Relaxed structures: Pm-3m Ti3AlN(110) on Fd-3m Gd2Sn2O7(110)

3 cells of Ti3AlN(110) on 1 of Gd2Sn2O7(110), with [1-11] along [1-10]; the film is strained by +3.6% and +3.6% in the plane and −3.0% along its normal. The learned potential PET-MAD placed the film on the substrate, for up to three pairs of terminations. DFT then relaxed up to 6 Å on each side of the interface, with the rest of the substrate held and the rest of the film rigid, and the same atoms of each slab alone.

The interface (12 Al, 20 Gd, 12 N, 70 O, 20 Sn and 36 Ti atoms), relaxed in r2SCAN+rVV10:
170
Lattice="7.375 0 0 0 10.4299 0 0 0 43.2" pbc="T T F"
O 1.717 2.606 6.542
O 5.655 2.608 6.542
Sn 7.374 3.713 6.801
Gd 3.686 3.908 6.849
O 1.496 5.179 6.964
O 5.879 5.178 6.965
O 3.687 5.889 8.198
Sn 1.758 6.423 8.534
Sn 5.617 6.423 8.534
O 0 7.39 8.502
O 3.686 10.334 8.488
Gd 1.851 1.314 8.57
Gd 5.525 1.315 8.568
O 3.686 2.787 8.616
O -0.001 2.985 8.645
O 7.374 0.163 8.656
O 2.146 7.835 9.952
O 5.227 7.836 9.952
O 1.62 5.188 10.125
O 5.757 5.188 10.125
Sn 3.687 9.184 10.227
Gd 0 9.181 10.271
Sn 0.001 3.899 10.413
Gd 3.689 3.805 10.518
O 1.586 2.621 10.687
O 5.789 2.622 10.689
O 2.111 10.4 10.687
O 5.262 10.401 10.688
O 0 0.397 12.207
Sn 1.844 1.304 12.207
Sn 5.531 1.304 12.207
O 3.688 2.21 12.207
O 0 4.818 12.207
O 3.688 5.215 12.207
Gd 1.844 6.519 12.207
Gd 5.531 6.519 12.207
O 0 7.822 12.207
O 3.688 8.22 12.207
O 2.125 0 13.77
O 5.25 0 13.77
O 1.563 2.608 13.77
O 5.812 2.608 13.77
Sn 0 3.911 14.051
Gd 3.688 3.911 14.051
Gd 0 9.126 14.051
Sn 3.688 9.126 14.051
O 1.563 5.215 14.332
O 5.812 5.215 14.332
O 2.125 7.822 14.332
O 5.25 7.822 14.332
O 0 0 15.895
Gd 1.844 1.304 15.895
Gd 5.531 1.304 15.895
O 3.688 2.608 15.895
O 0 3.005 15.895
O 3.688 5.612 15.895
Sn 1.844 6.519 15.895
Sn 5.531 6.519 15.895
O 0 7.425 15.895
O 3.688 10.033 15.895
O 1.563 5.215 17.457
O 5.812 5.215 17.457
O 2.125 7.822 17.457
O 5.25 7.822 17.457
Sn 0 3.911 17.738
Gd 3.688 3.911 17.738
Gd 0 9.126 17.738
Sn 3.688 9.126 17.738
O 2.125 0 18.019
O 5.25 0 18.019
O 1.563 2.608 18.019
O 5.812 2.608 18.019
O 3.693 2.219 19.546
O 7.369 7.803 19.547
O 0.002 0.414 19.562
Sn 1.858 1.31 19.553
Sn 5.523 1.311 19.552
O 7.347 4.76 19.621
O 3.685 5.226 19.563
Gd 1.832 6.511 19.584
Gd 5.541 6.503 19.602
O 3.696 8.23 19.637
O 1.585 2.592 21.105
O 5.794 2.59 21.129
O 2.134 10.405 21.081
O 5.249 10.408 21.075
Gd 7.355 9.257 21.305
Gd 3.691 3.871 21.363
Sn 0.002 3.849 21.54
Sn 3.703 9.125 21.537
O 1.531 5.212 21.695
O 2.039 7.855 21.719
O 5.792 5.171 21.769
O 5.326 7.816 21.773
Gd 1.82 1.153 23.121
Gd 5.579 1.25 23.128
O 3.653 2.617 23.19
O 7.356 10.353 23.171
O 0.094 2.834 23.319
O 3.58 5.534 23.271
Sn 1.725 6.543 23.254
Sn 5.488 6.466 23.349
O 3.716 10.142 23.311
Gd 3.176 3.888 24.84
O 5.317 1.456 25.491
O 2.38 1.586 25.546
O 5.238 4.24 25.526
O 3.302 6.086 25.997
Sn 0.53 4.791 26.13
O 1.398 8.833 26.406
Ti 3.874 0.802 26.473
Ti 5.892 2.844 26.631
Ti 4.85 5.514 26.899
Ti 2.049 7.108 26.912
Ti 6.949 8.691 27.107
Ti 1.496 2.102 27.166
N 2.898 0.947 28.243
N 5.519 4.266 28.313
Ti 1.805 9.561 28.309
Al 6.81 0.749 28.4
Al 4.458 7.897 28.415
Ti 4.032 2.721 28.529
Al 2.027 4.469 28.466
Ti 7.054 5.906 28.48
N 0.621 7.727 28.458
Ti 4.345 0.002 29.566
Ti 6.806 3.295 29.595
Ti 2.045 7.043 29.729
Ti 4.473 5.282 29.846
Ti 1.867 1.668 29.915
Ti 6.812 8.667 29.903
Ti 1.878 4.377 31.145
Ti 6.766 0.879 31.239
N 0.554 2.682 31.181
Al 4.251 2.673 31.207
Al 6.758 6.115 31.219
N 3.078 6.152 31.21
Al 1.823 9.594 31.175
N 5.453 9.668 31.166
Ti 4.348 7.88 31.255
Ti 4.231 0.087 32.606
Ti 1.78 1.82 32.602
Ti 6.689 3.563 32.606
Ti 4.239 5.297 32.602
Ti 1.773 7.04 32.606
Ti 6.697 8.773 32.602
N 3.003 0.957 34.022
Al 6.69 0.962 34.022
Ti 4.233 2.692 33.974
Al 1.774 4.439 34.022
N 5.462 4.434 34.022
Ti 6.691 6.169 33.974
N 0.545 7.911 34.022
Al 4.232 7.915 34.022
Ti 1.775 9.645 33.974
Ti 4.174 0.127 35.526
Ti 1.824 1.782 35.526
Ti 6.633 3.603 35.526
Ti 4.282 5.259 35.526
Ti 1.716 7.08 35.526
Ti 6.741 8.736 35.526
N 0.553 2.712 36.708
Al 4.23 2.699 36.747
N 3.012 6.189 36.708
Al 6.688 6.175 36.747
Al 1.771 9.652 36.747
N 5.47 9.665 36.708
Ti 6.69 0.954 36.837
Ti 1.773 4.431 36.837
Ti 4.232 7.907 36.837

The strained slab of Pm-3m Ti3AlN(110) alone (12 Al, 12 N and 36 Ti atoms), relaxed in r2SCAN+rVV10:
60
Lattice="7.375 0 0 0 10.4299 0 0 0 23.04" pbc="T T F"
Ti 4.365 0.041 6.68
Ti 1.891 1.75 6.677
Ti 6.824 3.519 6.68
Ti 4.349 5.227 6.677
Ti 1.906 6.994 6.68
Ti 6.809 8.704 6.677
Al 6.815 0.897 7.822
Al 1.899 4.373 7.823
Al 4.357 7.85 7.821
N 3.127 0.896 7.911
N 5.586 4.373 7.911
N 0.669 7.85 7.911
Ti 4.356 2.635 8.054
Ti 6.815 6.112 8.054
Ti 1.897 9.589 8.054
Ti 4.353 0.038 9.357
Ti 1.898 1.757 9.353
Ti 6.812 3.515 9.357
Ti 4.357 5.234 9.353
Ti 1.896 6.992 9.357
Ti 6.815 8.709 9.354
Ti 6.816 0.897 10.801
N 0.669 2.636 10.752
Al 4.356 2.635 10.757
Ti 1.9 4.373 10.801
N 3.128 6.113 10.752
Al 6.815 6.112 10.757
Ti 4.358 7.85 10.801
Al 1.898 9.589 10.757
N 5.586 9.59 10.752
Ti 4.354 0.028 12.176
Ti 1.903 1.761 12.172
Ti 6.812 3.504 12.176
Ti 4.361 5.238 12.172
Ti 1.895 6.981 12.176
Ti 6.819 8.714 12.172
Ti 4.356 2.633 13.544
Ti 6.814 6.11 13.544
Ti 1.897 9.586 13.544
N 3.126 0.898 13.591
Al 6.813 0.903 13.592
Al 1.896 4.379 13.592
N 5.584 4.375 13.591
N 0.667 7.851 13.591
Al 4.354 7.856 13.592
Ti 4.297 0.067 15.096
Ti 1.946 1.723 15.096
Ti 6.755 3.544 15.096
Ti 4.405 5.2 15.096
Ti 1.839 7.021 15.096
Ti 6.863 8.677 15.096
Al 4.352 2.64 16.317
N 0.676 2.653 16.278
N 3.134 6.129 16.278
Al 6.811 6.116 16.317
Al 1.894 9.593 16.317
N 5.593 9.606 16.278
Ti 6.812 0.895 16.407
Ti 1.896 4.372 16.407
Ti 4.354 7.848 16.407

The interface (12 Al, 20 Gd, 12 N, 70 O, 20 Sn and 36 Ti atoms), relaxed in r2SCAN+rVV10:
170
Lattice="7.375 0 0 0 10.4299 0 0 0 44.8" pbc="T T F"
O 1.717 2.606 7.248
O 5.655 2.608 7.249
Sn 7.374 3.713 7.507
Gd 3.686 3.908 7.555
O 1.496 5.179 7.671
O 5.879 5.178 7.672
O 3.687 5.889 8.905
Sn 1.758 6.423 9.241
Sn 5.617 6.423 9.241
O 0 7.39 9.209
O 3.686 10.334 9.195
Gd 1.851 1.314 9.277
Gd 5.525 1.315 9.275
O 3.686 2.787 9.323
O 7.374 0.163 9.363
O -0.001 2.985 9.351
O 2.146 7.835 10.659
O 5.227 7.836 10.659
O 1.62 5.188 10.832
O 5.757 5.188 10.832
Sn 3.687 9.184 10.934
Gd 0 9.181 10.978
Sn 0.001 3.899 11.12
Gd 3.689 3.805 11.225
O 1.586 2.621 11.394
O 5.789 2.622 11.396
O 2.111 10.4 11.394
O 5.262 10.401 11.395
O 0 0.397 12.914
Sn 1.844 1.304 12.914
Sn 5.531 1.304 12.914
O 3.688 2.21 12.914
O 0 4.818 12.914
O 3.688 5.215 12.914
Gd 1.844 6.519 12.914
Gd 5.531 6.519 12.914
O 0 7.822 12.914
O 3.688 8.22 12.914
O 2.125 0 14.477
O 5.25 0 14.477
O 1.563 2.608 14.477
O 5.812 2.608 14.477
Sn 0 3.911 14.758
Gd 3.688 3.911 14.758
Gd 0 9.126 14.758
Sn 3.688 9.126 14.758
O 1.563 5.215 15.039
O 5.812 5.215 15.039
O 2.125 7.822 15.039
O 5.25 7.822 15.039
O 0 0 16.602
Gd 1.844 1.304 16.602
Gd 5.531 1.304 16.602
O 3.688 2.608 16.602
O 0 3.005 16.602
O 3.688 5.612 16.602
Sn 1.844 6.519 16.602
Sn 5.531 6.519 16.602
O 0 7.425 16.602
O 3.688 10.033 16.602
O 1.563 5.215 18.164
O 5.812 5.215 18.164
O 2.125 7.822 18.164
O 5.25 7.822 18.164
Sn 0 3.911 18.445
Gd 3.688 3.911 18.445
Gd 0 9.126 18.445
Sn 3.688 9.126 18.445
O 2.125 0 18.726
O 5.25 0 18.726
O 1.563 2.608 18.726
O 5.812 2.608 18.726
O 7.372 7.817 20.247
Sn 1.838 1.331 20.299
Sn 5.516 1.33 20.268
O 3.683 2.201 20.259
O 0.004 4.847 20.301
O 3.683 5.222 20.272
Gd 1.817 6.496 20.277
Gd 5.562 6.475 20.317
O 3.662 8.177 20.26
O 7.362 0.386 20.367
O 5.096 0.036 21.849
O 1.499 2.679 21.784
O 5.863 2.693 21.788
O 2.215 0.033 21.904
Sn 3.657 9.043 22.047
Gd 3.597 3.921 22.15
Gd 7.361 9.172 22.094
Sn 0.02 4.05 22.215
O 2.014 7.891 22.384
O 5.324 7.91 22.351
O 1.591 5.324 22.498
O 5.848 5.342 22.51
Gd 5.638 1.398 23.658
O 7.3 0 23.834
O 3.599 2.437 23.775
Gd 1.837 1.113 23.984
O 0.089 2.896 24.021
O 3.715 5.158 24.043
Sn 2.101 6.664 24.141
Sn 5.263 6.716 24.146
O 7.31 6.934 24.679
O 3.027 9.852 24.944
O 5.321 2.206 25.655
Gd 3.631 3.743 25.712
O 1.458 4.81 25.819
Sn 0.183 3.229 26.004
O 2.165 2.026 26.203
O 6.051 4.925 26.177
Ti 0.227 6.193 26.372
Ti 2.947 9.088 26.586
Ti 5.613 1.872 27.384
Ti 2.726 1.412 27.94
N 1.791 9.963 28.025
Ti 5.558 4.94 28.094
N 4.239 3.055 28.164
Al 2.919 6.567 28.208
N 6.753 6.649 28.165
Ti 0.625 8.278 28.244
Al 5.261 9.882 28.279
Al 0.386 3.072 28.625
Ti 0.382 0.421 29.405
Ti 2.978 4 29.466
Ti 5.378 7.429 29.482
Ti 0.525 5.633 29.666
Ti 2.926 9.163 29.702
Ti 5.354 2.245 29.894
N 6.753 1.202 31.042
Al 2.973 1.258 31
N 1.843 4.714 31.037
Al 5.503 4.798 31.02
Al 0.575 8.237 31.023
N 4.27 8.183 31.027
Ti 2.977 6.504 31.058
Ti 5.417 9.961 31.088
Ti 0.54 3.021 31.212
Ti 0.621 0.352 32.464
Ti 5.533 2.09 32.469
Ti 3.079 3.829 32.464
Ti 0.617 5.567 32.469
Ti 5.537 7.305 32.464
Ti 3.075 9.043 32.469
Ti 3.026 1.259 33.836
Ti 5.484 4.736 33.836
Ti 0.567 8.213 33.836
Al 0.544 3.015 33.868
N 4.292 2.973 33.892
N 6.75 6.45 33.892
Al 3.003 6.491 33.868
N 1.833 9.927 33.892
Al 5.461 9.968 33.868
Ti 0.475 0.456 35.154
Ti 2.934 3.933 35.154
Ti 5.392 7.41 35.154
Ti 5.352 2.226 35.502
Ti 0.435 5.703 35.502
Ti 2.894 9.179 35.502
Al 2.89 1.357 36.625
Ti 0.494 3.051 36.638
Al 5.348 4.834 36.625
Ti 2.953 6.528 36.638
Al 0.431 8.31 36.625
Ti 5.411 10.004 36.638
N 6.658 1.298 36.758
N 1.741 4.775 36.758
N 4.2 8.252 36.758
Ti 0.609 0.362 37.725
Ti 3.067 3.838 37.725
Ti 5.525 7.315 37.725

The strained slab of Pm-3m Ti3AlN(110) alone (12 Al, 12 N and 36 Ti atoms), relaxed in r2SCAN+rVV10:
60
Lattice="7.375 0 0 0 10.4299 0 0 0 24" pbc="T T F"
Ti 5.34 2.358 6.687
Ti 0.423 5.836 6.687
Ti 2.882 9.312 6.687
N 4.023 3.288 7.655
N 6.481 6.765 7.656
N 1.565 10.241 7.655
Ti 2.796 1.55 7.836
Al 0.243 3.357 7.827
Ti 5.253 5.026 7.835
Al 2.701 6.834 7.827
Ti 0.334 8.505 7.835
Al 5.16 10.31 7.827
Ti 0.282 0.717 8.951
Ti 2.74 4.193 8.951
Ti 5.198 7.669 8.951
Ti 5.221 2.446 9.301
Ti 0.305 5.923 9.301
Ti 2.762 9.398 9.301
Al 2.867 1.501 10.573
N 6.608 1.463 10.557
Ti 0.409 3.237 10.623
N 1.691 4.94 10.557
Al 5.325 4.978 10.573
Ti 2.868 6.712 10.623
N 4.149 8.416 10.557
Al 0.408 8.455 10.573
Ti 5.325 10.19 10.622
Ti 0.49 0.574 11.997
Ti 5.403 2.312 12.002
Ti 2.949 4.051 11.997
Ti 0.486 5.789 12.002
Ti 5.407 7.527 11.997
Ti 2.945 9.265 12.002
Ti 2.895 1.481 13.369
Al 0.414 3.236 13.401
N 4.161 3.195 13.426
Ti 5.354 4.958 13.369
Al 2.872 6.713 13.401
N 6.62 6.672 13.426
Ti 0.437 8.435 13.369
N 1.703 10.149 13.426
Al 5.331 10.19 13.401
Ti 0.345 0.678 14.687
Ti 2.803 4.155 14.687
Ti 5.262 7.632 14.687
Ti 5.221 2.448 15.036
Ti 0.305 5.925 15.036
Ti 2.763 9.401 15.036
Al 2.759 1.579 16.158
Ti 0.364 3.273 16.171
Al 5.218 5.056 16.158
Ti 2.822 6.75 16.171
Al 0.301 8.533 16.158
Ti 5.28 10.226 16.171
N 6.528 1.52 16.291
N 1.611 4.997 16.291
N 4.069 8.473 16.291
Ti 0.478 0.584 17.258
Ti 2.937 4.06 17.258
Ti 5.395 7.537 17.258
